Relaxed crystal structures

ZnSnO3 (R3c), relaxed in HSEsol:
{"group": "R3c", "cell": {"a": 5.223, "c": 13.901}, "sites": [["Zn", "6a", 0, 0, 0], ["Sn", "6a", 0, 0, 0.2173], ["O", "18b", 0.0365, 0.3571, 0.2868]]}

MgSnO3 (R3c), relaxed in HSEsol:
{"group": "R3c", "cell": {"a": 5.197, "c": 13.909}, "sites": [["Mg", "6a", 0, 0, 0], ["Sn", "6a", 0, 0, 0.2094], ["O", "18b", 0.0365, 0.3631, 0.2746]]}
